Relaxed point defects in CdGaPS (R3m)

Each is one defect in a periodic cell, named by the atoms that it adds and removes. Nearby atoms may have rearranged, and its site needn't be the most stable one. Unless it was free, the lattice is the bulk crystal's, which may come from another functional.

One S vacancy (Cd12Ga12P12S11, charge +2), relaxed in r2SCAN:
47
Lattice="-7.8981 2.28 -6.6669 -1.9745 -7.98 -6.6669 -9.8727 1.14 6.6669" pbc="T T T"
P -9.858 -5.691 -10.713
Ga -9.901 -3.398 -10.066
S -3.874 -6.81 -7.778
S -13.899 -3.375 -7.793
S -9.876 -3.406 -7.752
S -5.911 -3.413 -7.764
S -7.833 0.05 -7.78
Cd -7.891 -4.558 -6.701
Cd -11.89 -4.53 -6.731
Cd -9.838 -1.125 -6.681
Cd -3.968 -4.55 -6.625
Cd -5.923 -1.161 -6.624
Cd -13.773 -1.11 -6.639
Cd -15.523 -4.728 -6.506
Cd -8.174 2.12 -6.476
P -7.888 -4.555 -4.156
P -11.877 -4.546 -4.173
P -9.871 -1.118 -4.156
P -11.825 2.27 -4.153
P -15.804 -4.558 -4.069
P -3.967 -4.561 -4.12
P -5.93 -1.154 -4.119
P -17.776 -1.149 -4.07
P -13.814 -1.137 -4.134
Ga -9.877 -5.704 -3.909
Ga -5.925 -5.732 -3.455
Ga -11.821 -2.258 -3.463
Ga -7.925 -2.264 -3.46
Ga -13.788 1.149 -3.462
Ga -13.814 -5.736 -3.429
Ga -15.769 -2.263 -3.41
Ga -3.958 -2.287 -3.412
Ga -9.874 1.137 -3.383
Ga -5.918 1.106 -3.4
S -7.9 -2.373 -1.13
S -11.849 -2.338 -1.133
S -3.918 -2.263 -1.1
S -9.897 1.125 -1.072
S -5.913 1.127 -1.086
S -13.873 1.168 -1.132
Cd -7.894 -0.055 -0.065
Cd -11.905 -0.034 -0.029
Cd -3.919 0.021 -0.012
Cd -9.885 -3.105 0.159
P -11.868 -0.012 2.506
P -7.899 -0.035 2.493
Ga -9.899 -1.115 3.236

One S vacancy (Cd12Ga12P12S11, charge -2), loosely relaxed in r2SCAN:
47
Lattice="-7.8981 2.28 -6.6669 -1.9745 -7.98 -6.6669 -9.8727 1.14 6.6669" pbc="T T T"
P -9.88 -5.705 -10.764
Ga -9.833 -3.43 -10.029
S -3.922 -6.827 -7.774
S -5.914 -3.408 -7.79
S -13.913 -3.512 -7.724
S -9.901 -3.349 -7.69
S -7.833 0.31 -7.7
Cd -16.488 -4.155 -7.364
Cd -7.903 -4.602 -6.719
Cd -13.848 -1.201 -6.667
Cd -9.763 -1 -6.651
Cd -11.859 -4.548 -6.524
P -15.816 -4.545 -4.352
P -7.837 -4.598 -4.214
P -3.916 -4.575 -4.111
P -13.788 -1.196 -4.133
P -9.845 -1.151 -4.116
P -5.931 -1.151 -4.137
P -17.775 -1.095 -4.055
P -11.836 2.258 -4.115
P -11.724 -4.653 -3.994
Ga -13.847 -5.645 -3.463
Ga -15.806 -2.322 -3.474
Ga -5.881 1.168 -3.472
Ga -5.891 -5.7 -3.395
Ga -7.882 -2.357 -3.43
Ga -11.814 -2.344 -3.396
Ga -3.94 -2.278 -3.433
Ga -13.829 1.085 -3.427
Ga -9.855 1.132 -3.383
Ga -9.622 -5.903 -3.167
S -8.049 -2.521 -1.097
S -11.801 -2.251 -1.061
S -3.958 -2.298 -1.089
S -5.924 1.068 -1.119
S -13.863 1.259 -1.105
S -9.865 1.161 -1.05
Cd -7.935 -0.193 -0.09
Cd -11.495 -6.322 0.015
Cd -10.081 -3.897 0.049
Cd -13.81 -3.402 0.012
Cd -15.825 0.043 -0.024
Cd -3.903 0.006 0.027
Cd -11.908 0.06 0.012
P -7.874 -0.089 2.421
P -11.846 0.011 2.543
Ga -9.838 -1.108 3.289

One S vacancy (Cd12Ga12P12S11, charge -1, atomic moments summing to 0.5 μB), relaxed in r2SCAN:
47
Lattice="-7.8981 2.28 -6.6669 -1.9745 -7.98 -6.6669 -9.8727 1.14 6.6669" pbc="T T T"
P -9.862 -5.693 -10.823
Ga -9.852 -3.435 -10.053
S -3.842 -6.842 -7.775
S -5.939 -3.428 -7.768
S -13.963 -3.476 -7.725
S -9.915 -3.373 -7.713
S -7.841 0.214 -7.739
Cd -16.423 -4.19 -7.107
Cd -7.942 -4.598 -6.674
Cd -3.947 -4.552 -6.655
Cd -9.787 -1.043 -6.653
Cd -11.908 -4.553 -6.593
Cd -13.826 -1.167 -6.644
P -15.811 -4.557 -4.298
P -7.88 -4.59 -4.151
P -11.771 -4.61 -4.058
P -3.936 -4.577 -4.115
P -13.805 -1.175 -4.106
P -9.854 -1.154 -4.122
P -17.779 -1.134 -4.107
P -5.931 -1.15 -4.13
P -11.838 2.27 -4.125
Ga -13.833 -5.667 -3.465
Ga -5.892 1.163 -3.457
Ga -5.912 -5.7 -3.395
Ga -15.81 -2.324 -3.448
Ga -11.825 -2.317 -3.389
Ga -7.887 -2.326 -3.409
Ga -3.945 -2.283 -3.429
Ga -13.821 1.11 -3.408
Ga -9.849 1.139 -3.437
Ga -9.76 -5.814 -3.24
S -8.011 -2.447 -1.071
S -11.777 -2.305 -1.053
S -3.949 -2.284 -1.088
S -5.9 1.089 -1.108
S -9.851 1.158 -1.095
S -13.857 1.274 -1.086
Cd -11.447 -6.476 -0.071
Cd -9.963 -3.882 -0.009
Cd -7.912 -0.11 -0.048
Cd -15.807 0.02 -0.012
Cd -11.877 0.042 -0.008
Cd -3.864 0.021 0.015
P -7.881 -0.052 2.481
P -11.852 0.002 2.525
Ga -9.858 -1.13 3.249

One S vacancy (Cd12Ga12P12S11, charge -3, atomic moments summing to 0.5 μB), relaxed in r2SCAN:
47
Lattice="-7.8981 2.28 -6.6669 -1.9745 -7.98 -6.6669 -9.8727 1.14 6.6669" pbc="T T T"
P -9.872 -5.708 -10.735
Ga -9.825 -3.422 -10.043
S -13.963 -3.513 -7.759
S -5.891 -3.404 -7.788
S -3.875 -6.875 -7.726
S -9.913 -3.351 -7.701
S -7.854 0.275 -7.699
Cd -16.541 -4.213 -7.296
Cd -7.9 -4.588 -6.74
Cd -13.877 -1.22 -6.678
Cd -9.782 -1.011 -6.657
Cd -11.927 -4.525 -6.554
P -15.779 -4.562 -4.308
P -7.841 -4.58 -4.239
P -3.91 -4.569 -4.126
P -13.781 -1.179 -4.148
P -17.754 -1.106 -4.08
P -9.848 -1.147 -4.123
P -5.92 -1.147 -4.138
P -11.834 2.261 -4.116
P -11.734 -4.64 -4.038
Ga -15.784 -2.326 -3.474
Ga -5.864 1.17 -3.454
Ga -5.901 -5.682 -3.422
Ga -13.83 -5.63 -3.419
Ga -11.818 -2.341 -3.415
Ga -7.873 -2.35 -3.446
Ga -3.928 -2.276 -3.438
Ga -13.841 1.099 -3.435
Ga -9.855 1.135 -3.376
Ga -9.656 -5.824 -3.109
S -8.06 -2.507 -1.112
S -3.979 -2.306 -1.093
S -11.81 -2.224 -1.088
S -5.916 1.059 -1.1
S -13.852 1.246 -1.114
S -9.861 1.159 -1.045
Cd -7.935 -0.195 -0.061
Cd -10.111 -3.914 -0.001
Cd -13.777 -3.426 -0.004
Cd -3.885 -0.005 0.03
Cd -15.816 0.055 -0.026
Cd -11.913 0.061 0.019
Cd -11.427 -6.367 0.063
P -7.889 -0.053 2.443
P -11.834 0.02 2.554
Ga -9.832 -1.126 3.285

One P vacancy (Cd12Ga12P11S12, charge +3), relaxed in r2SCAN:
47
Lattice="-7.8981 2.28 -6.6669 -1.9745 -7.98 -6.6669 -9.8727 1.14 6.6669" pbc="T T T"
Ga -9.86 -2.832 -9.906
S -4.076 -6.769 -7.778
S -9.865 -3.489 -7.78
S -7.903 -0.137 -7.781
S -13.835 -3.405 -7.748
S -5.881 -3.39 -7.747
Cd -15.794 -4.597 -6.679
Cd -9.941 -1.174 -6.656
Cd -11.908 -4.546 -6.648
Cd -7.816 -4.511 -6.648
Cd -13.821 -1.139 -6.642
P -15.75 -4.515 -4.167
P -9.889 -1.231 -4.153
P -5.928 -1.179 -4.15
P -17.708 -1.127 -4.165
P -11.929 2.309 -4.153
P -11.825 -4.585 -4.14
P -7.863 -4.54 -4.146
P -3.99 -4.544 -4.15
P -13.829 -1.14 -4.138
Ga -13.798 -5.692 -3.455
Ga -9.819 -5.672 -3.462
Ga -5.935 -5.691 -3.361
Ga -15.76 -2.262 -3.365
Ga -11.898 -2.33 -3.429
Ga -7.893 -2.293 -3.365
Ga -3.934 -2.271 -3.434
Ga -13.889 1.126 -3.427
Ga -10.399 0.832 -3.272
Ga -5.407 0.86 -3.239
S -9.808 -5.661 -1.122
S -7.892 -2.299 -1.083
S -3.955 -2.284 -1.118
S -11.825 -2.242 -1.118
S -13.778 1.142 -1.116
S -9.824 1.168 -1.143
S -5.98 1.184 -1.113
Cd -13.759 -3.361 0.004
Cd -9.906 -3.397 -0.012
Cd -7.916 -0.06 0.017
Cd -15.719 0.034 0.005
Cd -11.814 0.02 0.025
Cd -4.014 -0.043 0.011
P -11.843 0.003 2.534
P -7.911 0.029 2.525
Ga -9.855 -1.127 3.208
Cd -9.915 1.121 5.895

One P vacancy (Cd12Ga12P11S12, charge -3), relaxed in r2SCAN:
47
Lattice="-7.8981 2.28 -6.6669 -1.9745 -7.98 -6.6669 -9.8727 1.14 6.6669" pbc="T T T"
Cd -9.585 -5.527 -12.692
Ga -10.098 -3.828 -10.495
S -9.896 -3.437 -7.927
S -13.808 -3.418 -7.81
S -5.958 -3.438 -7.819
S -3.802 -6.919 -7.688
S -7.892 0.172 -7.685
Cd -7.993 -4.614 -6.748
Cd -3.997 -4.597 -6.701
Cd -9.818 -1.192 -6.683
Cd -5.979 -1.16 -6.701
Cd -15.766 -4.551 -6.639
Cd -11.791 -4.518 -6.649
P -7.941 -4.583 -4.204
P -4.008 -4.528 -4.182
P -5.927 -1.206 -4.182
P -15.87 -4.612 -4.117
P -11.87 -4.527 -4.117
P -17.854 -1.176 -4.115
P -13.82 -1.139 -4.143
P -9.836 -1.034 -4.138
P -11.733 2.259 -4.14
Ga -6.389 1.149 -3.827
Ga -5.951 -5.712 -3.515
Ga -15.846 -2.308 -3.496
Ga -7.923 -2.297 -3.51
Ga -13.861 -5.678 -3.352
Ga -9.895 -5.713 -3.434
Ga -3.983 -2.299 -3.418
Ga -11.786 -2.225 -3.444
Ga -13.742 1.166 -3.449
Ga -9.33 1.453 -3.29
S -5.951 1.129 -1.261
S -9.84 -5.682 -1.118
S -11.852 -2.269 -1.099
S -7.889 -2.266 -1.14
S -3.94 -2.274 -1.085
S -13.814 1.129 -1.103
S -9.902 1.122 -0.933
Cd -9.848 -3.398 0.03
Cd -5.929 -3.423 -0.008
Cd -7.833 0.031 0.021
Cd -3.97 0.074 -0.017
Cd -11.887 -0.022 0.1
P -11.858 -0.005 2.608
P -7.881 -0.035 2.553
Ga -9.875 -1.183 3.318

One P vacancy (Cd12Ga12P11S12, charge -1), loosely relaxed in r2SCAN:
47
Lattice="-7.8981 2.28 -6.6669 -1.9745 -7.98 -6.6669 -9.8727 1.14 6.6669" pbc="T T T"
Cd -9.696 -5.593 -12.113
Ga -9.968 -3.488 -10.413
S -9.875 -3.469 -7.949
S -13.812 -3.419 -7.798
S -5.938 -3.425 -7.796
S -3.727 -6.942 -7.661
S -7.879 0.247 -7.663
Cd -9.78 -1.175 -6.83
Cd -7.954 -4.591 -6.71
Cd -15.813 -4.532 -6.666
Cd -11.797 -4.503 -6.672
P -3.997 -4.471 -4.203
P -9.851 -1.206 -4.241
P -5.872 -1.224 -4.203
P -13.825 -1.143 -4.155
P -11.891 2.333 -4.241
P -15.756 -4.583 -4.137
P -11.83 -4.572 -4.133
P -7.929 -4.579 -4.149
P -17.77 -1.088 -4.137
Ga -6.036 1.092 -3.739
Ga -5.905 -5.635 -3.46
Ga -15.832 -2.3 -3.458
Ga -7.834 -2.296 -3.465
Ga -11.86 -2.299 -3.44
Ga -3.942 -2.275 -3.439
Ga -10.203 0.948 -3.414
Ga -13.841 1.136 -3.439
Ga -13.806 -5.7 -3.322
Ga -9.879 -5.702 -3.311
S -5.965 1.161 -1.277
S -9.828 1.164 -1.181
S -7.894 -2.271 -1.136
S -3.932 -2.272 -1.108
S -11.828 -2.249 -1.122
S -13.788 1.143 -1.121
S -10.002 -5.773 -0.97
Cd -3.93 0.093 -0.161
Cd -13.838 -3.472 -0.063
Cd -15.853 0.016 -0.062
Cd -9.858 -3.445 -0.001
Cd -5.915 -3.414 -0.018
Cd -11.824 0.015 0.033
Cd -7.823 0.015 -0.003
P -7.896 0.023 2.536
P -11.822 0.016 2.556
Ga -9.864 -1.12 3.343

One P vacancy (Cd12Ga12P11S12, charge +2, atomic moments summing to 0.4 μB), loosely relaxed in r2SCAN:
47
Lattice="-7.8981 2.28 -6.6669 -1.9745 -7.98 -6.6669 -9.8727 1.14 6.6669" pbc="T T T"
Ga -9.863 -2.915 -9.971
S -3.98 -6.835 -7.758
S -9.877 -3.504 -7.812
S -13.83 -3.411 -7.77
S -5.9 -3.404 -7.751
S -7.912 -0.024 -7.756
Cd -15.82 -4.558 -6.696
Cd -11.907 -4.587 -6.662
Cd -9.902 -1.189 -6.699
Cd -13.816 -1.139 -6.655
Cd -7.847 -4.53 -6.638
Cd -7.986 2.234 -6.645
P -15.73 -4.528 -4.169
P -3.994 -4.533 -4.173
P -9.879 -1.214 -4.187
P -5.927 -1.192 -4.171
P -17.71 -1.1 -4.168
P -11.916 2.31 -4.185
P -11.832 -4.567 -4.146
P -7.901 -4.561 -4.127
P -13.83 -1.146 -4.142
Ga -10.126 0.994 -3.475
Ga -13.77 -5.715 -3.422
Ga -9.872 -5.699 -3.411
Ga -5.939 -5.696 -3.4
Ga -15.777 -2.27 -3.379
Ga -11.875 -2.301 -3.431
Ga -7.905 -2.296 -3.395
Ga -3.93 -2.267 -3.437
Ga -13.858 1.126 -3.432
Ga -5.481 0.896 -3.306
S -9.83 1.165 -1.215
S -9.941 -5.74 -1.065
S -11.819 -2.253 -1.119
S -7.894 -2.295 -1.099
S -3.948 -2.277 -1.124
S -13.785 1.152 -1.12
S -6 1.179 -1.147
Cd -13.771 -3.402 -0.03
Cd -9.887 -3.443 -0.029
Cd -15.758 0.041 -0.029
Cd -11.802 0.028 -0.018
Cd -7.951 -0.04 0.003
Cd -4.007 0.003 -0.031
P -11.841 0.003 2.51
P -7.899 0.019 2.52
Ga -9.859 -1.088 3.247

One P vacancy (Cd12Ga12P11S12, charge -2, atomic moments summing to 0.5 μB), loosely relaxed in r2SCAN:
47
Lattice="-7.8981 2.28 -6.6669 -1.9745 -7.98 -6.6669 -9.8727 1.14 6.6669" pbc="T T T"
Cd -9.859 -5.693 -11.583
Ga -9.918 -3.399 -10.346
S -9.875 -3.441 -7.918
S -13.818 -3.429 -7.806
S -5.923 -3.422 -7.798
S -3.731 -6.971 -7.679
S -7.901 0.251 -7.685
Cd -9.787 -1.153 -6.786
Cd -11.809 -4.56 -6.695
Cd -7.941 -4.584 -6.719
Cd -15.852 -4.526 -6.686
P -11.825 -4.59 -4.151
P -7.912 -4.564 -4.168
P -3.994 -4.491 -4.204
P -9.896 -1.219 -4.228
P -5.884 -1.212 -4.205
P -13.827 -1.142 -4.163
P -11.933 2.304 -4.229
P -15.698 -4.582 -4.149
P -17.738 -1.055 -4.148
Ga -5.923 1.094 -3.688
Ga -9.97 1.089 -3.612
Ga -5.914 -5.676 -3.48
Ga -15.816 -2.297 -3.464
Ga -11.857 -2.315 -3.457
Ga -7.874 -2.275 -3.48
Ga -3.959 -2.287 -3.461
Ga -13.862 1.151 -3.459
Ga -13.773 -5.721 -3.327
Ga -9.853 -5.687 -3.326
S -5.944 1.153 -1.256
S -9.85 1.158 -1.234
S -11.84 -2.268 -1.129
S -7.906 -2.269 -1.139
S -3.94 -2.274 -1.124
S -13.81 1.14 -1.131
S -10.021 -5.786 -1.019
Cd -13.827 -3.514 -0.067
Cd -15.882 0.039 -0.068
Cd -3.921 0.084 -0.121
Cd -9.87 -3.485 -0.018
Cd -5.922 -3.416 -0.029
Cd -11.806 0.026 -0.015
Cd -7.88 0.041 -0.034
P -11.839 0.001 2.525
P -7.916 0.038 2.511
Ga -9.864 -1.096 3.335

One P vacancy (Cd12Ga12P11S12, charge -4, atomic moments summing to 0.5 μB), relaxed in r2SCAN:
47
Lattice="-7.8981 2.28 -6.6669 -1.9745 -7.98 -6.6669 -9.8727 1.14 6.6669" pbc="T T T"
Cd -9.76 -5.636 -12.816
Ga -9.969 -4.061 -10.431
S -3.858 -6.897 -7.751
S -13.81 -3.419 -7.791
S -9.873 -3.412 -7.828
S -5.923 -3.421 -7.807
S -7.901 0.107 -7.751
Cd -7.958 -4.593 -6.709
Cd -11.786 -4.534 -6.654
Cd -5.991 -1.151 -6.651
Cd -3.992 -4.615 -6.649
Cd -15.799 -4.536 -6.64
Cd -9.833 -1.173 -6.648
P -7.897 -4.557 -4.172
P -15.867 -4.578 -4.131
P -3.902 -4.606 -4.136
P -11.861 -4.548 -4.125
P -17.825 -1.189 -4.132
P -13.796 -1.126 -4.139
P -9.847 -1.051 -4.115
P -5.94 -1.076 -4.138
P -11.759 2.261 -4.114
Ga -6.524 1.376 -3.761
Ga -5.902 -5.702 -3.504
Ga -15.812 -2.286 -3.503
Ga -7.89 -2.257 -3.505
Ga -4.025 -2.324 -3.469
Ga -13.879 -5.679 -3.407
Ga -9.866 -5.694 -3.438
Ga -11.784 -2.25 -3.443
Ga -13.762 1.177 -3.443
Ga -9.352 1.44 -3.424
S -5.916 1.136 -1.161
S -9.876 -5.701 -1.131
S -11.856 -2.283 -1.097
S -7.893 -2.264 -1.125
S -3.936 -2.271 -1.101
S -13.829 1.135 -1.096
S -9.891 1.131 -1
Cd -9.852 -3.432 0.025
Cd -5.914 -3.411 -0.007
Cd -7.847 0.047 0.014
Cd -3.958 0.052 0.021
Cd -11.862 -0.008 0.061
P -7.891 -0.015 2.543
P -11.872 -0.015 2.57
Ga -9.878 -1.198 3.259

One Cd vacancy (Cd11Ga12P12S12, charge -2), relaxed in r2SCAN:
47
Lattice="-7.8981 2.28 -6.6669 -1.9745 -7.98 -6.6669 -9.8727 1.14 6.6669" pbc="T T T"
P -9.871 -5.699 -10.961
Ga -9.863 -3.503 -10.116
S -13.844 -3.442 -7.767
S -9.865 -3.375 -7.762
S -3.737 -6.965 -7.745
S -5.897 -3.407 -7.749
S -7.9 0.242 -7.746
Cd -3.931 -4.7 -6.712
Cd -7.904 -4.563 -6.67
Cd -15.92 -4.524 -6.678
Cd -6.037 -1.057 -6.712
Cd -9.769 -1.038 -6.703
Cd -11.837 -4.548 -6.65
P -3.94 -4.573 -4.16
P -9.867 -1.129 -4.153
P -5.929 -1.127 -4.161
P -11.828 2.274 -4.154
P -15.799 -4.568 -4.13
P -11.848 -4.564 -4.13
P -7.903 -4.567 -4.135
P -17.776 -1.138 -4.131
P -13.825 -1.142 -4.139
Ga -9.791 1.182 -3.453
Ga -5.911 -5.702 -3.441
Ga -15.809 -2.288 -3.419
Ga -11.833 -2.28 -3.434
Ga -7.89 -2.275 -3.441
Ga -3.956 -2.286 -3.449
Ga -13.81 1.151 -3.431
Ga -5.993 1.187 -3.447
Ga -13.831 -5.701 -3.34
Ga -9.868 -5.699 -3.338
S -10.041 -5.801 -1.073
S -11.84 -2.274 -1.103
S -7.93 -2.292 -1.1
S -3.961 -2.288 -1.111
S -13.81 1.138 -1.101
S -9.862 1.145 -1.099
S -5.882 1.123 -1.093
Cd -9.904 -3.551 -0.011
Cd -5.935 -3.426 -0.002
Cd -11.847 -0.003 0.022
Cd -7.882 0 0.016
Cd -3.807 0.04 -0.036
P -11.849 -0.002 2.535
P -7.897 -0.001 2.535
Ga -9.875 -1.147 3.325

One Ga vacancy (Cd12Ga11P12S12, charge -3), relaxed in r2SCAN:
47
Lattice="-7.8981 2.28 -6.6669 -1.9745 -7.98 -6.6669 -9.8727 1.14 6.6669" pbc="T T T"
P -9.91 -5.729 -10.804
Ga -9.849 -3.444 -10.081
S -3.953 -6.865 -7.777
S -9.872 -3.459 -7.756
S -13.798 -3.44 -7.799
S -5.906 -3.413 -7.791
S -7.919 0.003 -7.778
Cd -15.881 -4.494 -6.679
Cd -9.875 -1.163 -6.656
Cd -7.863 -4.544 -6.554
Cd -11.889 -4.57 -6.54
P -11.719 -4.69 -4.064
P -15.8 -4.56 -4.135
P -7.973 -4.609 -4.085
P -3.908 -4.57 -4.143
P -17.771 -1.151 -4.135
P -9.876 -1.188 -4.131
P -13.795 -1.128 -4.143
P -5.908 -1.107 -4.144
P -11.887 2.295 -4.131
Ga -13.759 -5.637 -3.487
Ga -5.969 -5.618 -3.49
Ga -11.871 -2.423 -3.496
Ga -7.847 -2.367 -3.492
Ga -15.77 -2.268 -3.466
Ga -3.926 -2.272 -3.463
Ga -13.955 1.186 -3.496
Ga -9.926 1.104 -3.44
Ga -5.924 1.165 -3.414
S -9.863 -5.7 -1.178
S -11.823 -2.281 -1.12
S -7.901 -2.259 -1.133
S -3.961 -2.291 -1.12
S -9.858 1.142 -1.114
S -13.806 1.157 -1.122
S -5.952 1.153 -1.089
Cd -11.739 -6.782 -0.011
Cd -9.858 -3.533 -0.014
Cd -5.973 -3.452 -0.004
Cd -13.794 -3.434 -0.014
Cd -15.791 0.028 -0.015
Cd -11.845 -0.002 -0.003
Cd -3.966 0.003 0.011
Cd -7.923 -0.042 0.126
P -11.829 0.005 2.532
P -7.944 0.171 2.6
Ga -9.782 -1.124 3.179

One Ga vacancy (Cd12Ga11P12S12, charge -2, atomic moments summing to 0.5 μB), relaxed in r2SCAN:
47
Lattice="-7.8981 2.28 -6.6669 -1.9745 -7.98 -6.6669 -9.8727 1.14 6.6669" pbc="T T T"
P -9.902 -5.723 -10.823
Ga -9.862 -3.443 -10.091
S -3.931 -6.862 -7.772
S -13.818 -3.452 -7.773
S -9.919 -3.432 -7.767
S -5.928 -3.426 -7.783
S -7.906 0.021 -7.774
Cd -7.931 -4.583 -6.702
Cd -15.903 -4.517 -6.658
Cd -13.865 -1.17 -6.661
Cd -9.862 -1.139 -6.662
Cd -11.896 -4.578 -6.531
P -7.772 -4.495 -4.2
P -11.699 -4.665 -4.064
P -15.785 -4.588 -4.125
P -3.938 -4.567 -4.148
P -9.916 -1.167 -4.136
P -17.785 -1.122 -4.125
P -13.822 -1.145 -4.134
P -5.924 -1.134 -4.15
P -11.888 2.246 -4.136
Ga -13.736 -5.652 -3.467
Ga -11.899 -2.412 -3.481
Ga -15.803 -2.289 -3.466
Ga -13.958 1.152 -3.481
Ga -5.913 -5.736 -3.419
Ga -7.919 -2.265 -3.421
Ga -3.936 -2.275 -3.446
Ga -9.905 1.116 -3.429
Ga -5.933 1.153 -3.423
S -9.818 -5.672 -1.213
S -11.831 -2.274 -1.115
S -7.919 -2.269 -1.107
S -3.966 -2.294 -1.112
S -13.805 1.146 -1.116
S -9.85 1.149 -1.11
S -5.953 1.1 -1.1
Cd -11.701 -6.76 -0.035
Cd -9.887 -3.539 0.008
Cd -13.798 -3.43 -0.022
Cd -15.79 0.022 -0.023
Cd -11.837 0.003 0
Cd -3.939 0.002 0.005
Cd -7.935 -0.041 0.133
P -11.83 0.005 2.534
P -7.908 0.176 2.6
Ga -9.782 -1.094 3.197

One interstitial S atom (Cd12Ga12P12S13, charge -2), relaxed in r2SCAN:
49
Lattice="-7.8981 2.28 -6.6669 -1.9745 -7.98 -6.6669 -9.8727 1.14 6.6669" pbc="T T T"
Cd -9.859 -5.695 -13.307
P -9.839 -5.685 -10.792
Ga -9.891 -3.442 -10.012
S -6.057 -3.495 -7.918
S -3.918 -6.815 -7.749
S -13.88 -3.435 -7.676
S -9.844 -3.441 -7.691
S -7.857 0.01 -7.749
Cd -11.868 -4.577 -6.693
Cd -9.873 -1.114 -6.704
Cd -15.858 -4.63 -6.63
Cd -3.982 -4.598 -6.639
Cd -5.962 -1.146 -6.639
Cd -7.861 -4.541 -6.55
P -11.815 -4.548 -4.194
P -13.859 -1.163 -4.174
P -9.876 -1.128 -4.195
P -11.834 2.267 -4.194
P -15.803 -4.623 -4.13
P -17.833 -1.112 -4.133
P -3.985 -4.722 -3.977
P -7.879 -4.552 -4.044
P -6.083 -1.093 -3.98
Ga -3.956 -2.283 -3.619
Ga -15.875 -2.322 -3.507
Ga -11.83 -2.275 -3.528
Ga -13.803 1.148 -3.529
Ga -9.854 1.147 -3.508
Ga -13.745 -5.663 -3.404
Ga -9.863 -5.694 -3.436
Ga -5.93 -5.777 -3.322
Ga -7.968 -2.253 -3.323
Ga -5.947 1.13 -3.346
S -11.743 -2.326 -1.292
S -13.804 1.256 -1.29
S -9.832 1.161 -1.187
S -9.88 -5.705 -1.109
S -3.924 -2.267 -1.146
S -7.94 -2.32 -1.01
S -5.927 1.171 -1.024
Cd -9.967 -3.436 0.032
Cd -5.867 -3.385 -0.01
Cd -11.763 0.048 -0.036
Cd -7.923 -0.009 -0.021
Cd -3.926 -0.016 -0.037
S -13.778 -1.123 0.776
P -7.868 0.021 2.479
P -11.686 0.095 2.635
Ga -9.804 -1.089 3.264

One interstitial P atom (Cd12Ga12P13S12, charge +1), relaxed in r2SCAN:
49
Lattice="-7.8981 2.28 -6.6669 -1.9745 -7.98 -6.6669 -9.8727 1.14 6.6669" pbc="T T T"
P -9.817 -5.764 -10.797
Ga -9.819 -3.49 -10.017
S -3.887 -6.889 -7.78
S -5.864 -3.532 -7.849
S -13.85 -3.419 -7.808
S -9.86 -3.492 -7.706
S -7.827 -0.022 -7.726
Cd -7.837 -4.675 -6.814
Cd -15.774 -4.614 -6.679
Cd -3.948 -4.641 -6.635
Cd -11.913 -4.498 -6.619
Cd -9.781 -1.21 -6.646
P -5.582 -1.263 -4.361
P -7.719 -4.63 -4.286
P -13.906 -1.13 -4.266
P -15.752 -4.651 -4.169
P -11.805 2.23 -4.198
P -3.849 -4.641 -4.134
P -11.827 -4.52 -4.115
P -10.097 -1.07 -4.119
P -17.77 -1.16 -4.007
Ga -5.821 -5.819 -3.452
Ga -15.792 -2.351 -3.501
Ga -3.65 -2.343 -3.469
Ga -5.874 1.019 -3.483
Ga -13.76 1.117 -3.462
Ga -13.753 -5.72 -3.423
Ga -9.82 -5.575 -3.355
Ga -12.035 -2.261 -3.43
Ga -9.859 1.206 -3.422
P -6.632 -2.903 -3.327
Ga -8.537 -1.906 -2.746
S -5.879 0.977 -1.161
S -13.713 1.117 -1.152
S -9.82 -5.643 -1.054
S -3.856 -2.359 -1.138
S -11.938 -2.259 -1.12
S -9.861 1.223 -1.111
S -8.265 -2.105 -0.548
Cd -6.025 -3.343 -0.201
Cd -15.684 -0.101 -0.2
Cd -3.868 -0.089 -0.042
Cd -11.764 -0.013 0.013
Cd -17.717 3.399 0.019
Cd -10.212 -3.524 0.217
Cd -7.908 0.294 0.18
P -11.639 -0.003 2.52
P -7.785 0.103 2.643
Ga -9.724 -1.124 3.285

One interstitial P atom (Cd12Ga12P13S12, charge +3), loosely relaxed in r2SCAN:
49
Lattice="-7.8981 2.28 -6.6669 -1.9745 -7.98 -6.6669 -9.8727 1.14 6.6669" pbc="T T T"
P -9.862 -5.698 -10.738
Ga -9.926 -3.463 -9.959
S -3.961 -6.828 -7.758
S -13.829 -3.476 -7.722
S -9.96 -3.396 -7.656
S -7.842 0.108 -7.718
S -5.951 -3.476 -7.646
Cd -8.007 -4.622 -6.751
Cd -11.891 -4.681 -6.673
Cd -9.867 -1.051 -6.717
Cd -2.084 -7.931 -6.561
Cd -15.75 -4.603 -6.567
Cd -3.965 -4.589 -6.583
Cd -13.714 -1.27 -6.546
P -11.91 -4.641 -4.167
P -9.88 -1.107 -4.192
P -5.774 -1.073 -4.182
P -15.803 -4.57 -4.069
P -3.959 -4.591 -4.076
P -11.851 2.26 -4.124
P -7.93 -4.584 -4.035
P -13.795 -1.219 -4.049
P -17.773 -1.217 -3.866
Ga -10.061 -6.031 -3.755
Ga -7.777 -2.039 -3.72
Ga -13.86 -5.778 -3.402
Ga -11.783 -2.356 -3.428
Ga -3.916 -2.333 -3.37
Ga -13.739 1.061 -3.397
Ga -9.872 1.149 -3.424
Ga -5.916 1.168 -3.375
Ga -5.885 -5.762 -3.342
Ga -15.746 -2.344 -3.302
P -9.285 -3.836 -2.368
S -9.759 -5.626 -1.232
S -7.916 -2.595 -1.229
S -11.849 -2.325 -1.08
S -4.013 -2.267 -1.071
S -9.916 1.042 -1.115
S -5.994 1.033 -1.051
S -13.823 1.161 -1.104
Cd -8.005 -0.143 -0.075
Cd -15.779 -0.004 -0.035
Cd -11.916 -0.03 0.043
Cd -3.943 0.006 0.034
Cd -10.179 -3.369 0.412
P -7.889 -0.286 2.44
P -11.843 -0.063 2.559
Ga -9.912 -1.185 3.318
